Relaxed crystal structures

Sr2GdTaO6 (P21/c), relaxed in r2SCAN:
{"group": "P2_1/n", "cell": {"a": 5.832, "b": 5.931, "c": 8.294, "beta": 90.24}, "sites": [["Sr", "4e", 0.9904, 0.5397, 0.2494], ["Gd", "2a", 0, 0, 0], ["Ta", "2d", 0, 0, 0.5], ["O", "4e", 0.3103, 0.2261, -0.0484], ["O", "4e", 0.2265, -0.3069, -0.0435], ["O", "4e", 0.0861, -0.0277, 0.2679]]}

Sr2CmTaO6 (P21/c), relaxed in r2SCAN:
{"group": "P2_1/n", "cell": {"a": 5.859, "b": 5.984, "c": 8.347, "beta": 90.28}, "sites": [["Sr", "4e", 0.9891, 0.5429, 0.2491], ["Cm", "2a", 0, 0, 0], ["Ta", "2d", 0, 0, 0.5], ["O", "4e", 0.3158, 0.2264, -0.0522], ["O", "4e", 0.2264, -0.3116, -0.0459], ["O", "4e", 0.0918, -0.0319, 0.2707]]}

Sr2LuPaO6 (P21/c), relaxed in r2SCAN:
{"group": "P2_1/n", "cell": {"a": 5.939, "b": 6.063, "c": 8.462, "beta": 89.84}, "sites": [["Sr", "4e", 0.9885, 0.5433, 0.2494], ["Lu", "2a", 0, 0, 0], ["Pa", "2d", 0, 0, 0.5], ["O", "4e", 0.2979, 0.2081, -0.0537], ["O", "4e", 0.2062, -0.2977, -0.0509], ["O", "4e", 0.0981, -0.0358, 0.2523]]}

Sr2LuTaO6 (P21/c), relaxed in r2SCAN:
{"group": "P2_1/c", "cell": {"a": 5.602, "b": 7.832, "c": 6.477, "beta": 107.08}, "sites": [["Sr", "4e", 0.5203, 0.252, 0.1283], ["Lu", "2a", 0, 0, 0], ["Ta", "2c", 0, 0, 0.5], ["O", "4e", -0.1314, 0.2628, -0.033], ["O", "4e", 0.2447, 0.052, 0.3336], ["O", "4e", 0.251, 0.0519, -0.2087]]}

Sr2LuPaO6 (P21/c), relaxed in r2SCAN:
{"group": "P2_1/c", "cell": {"a": 5.787, "b": 8.005, "c": 6.755, "beta": 106.83}, "sites": [["Sr", "4e", 0.5193, 0.2429, 0.1296], ["Lu", "2a", 0, 0, 0], ["Pa", "2c", 0, 0, 0.5], ["O", "4e", -0.1562, 0.2523, -0.0395], ["O", "4e", 0.2499, 0.0553, 0.3173], ["O", "4e", 0.2533, 0.0544, -0.191]]}

Sr2LuTaO6 (P21/m), relaxed in r2SCAN:
{"group": "P2_1/m", "cell": {"a": 5.84, "b": 8.164, "c": 5.788, "beta": 90.03}, "sites": [["Sr", "2e", 0.537, 0.25, 0.9935], ["Sr", "2e", 0.0286, 0.25, 0.5006], ["Lu", "2a", 0, 0, 0], ["Ta", "2d", 0.5, 0, 0.5], ["O", "2e", 0.9666, 0.25, 0.0843], ["O", "2e", 0.4888, 0.25, 0.4325], ["O", "4f", 0.2276, -0.0343, 0.3045], ["O", "4f", -0.3037, -0.04, 0.2288]]}
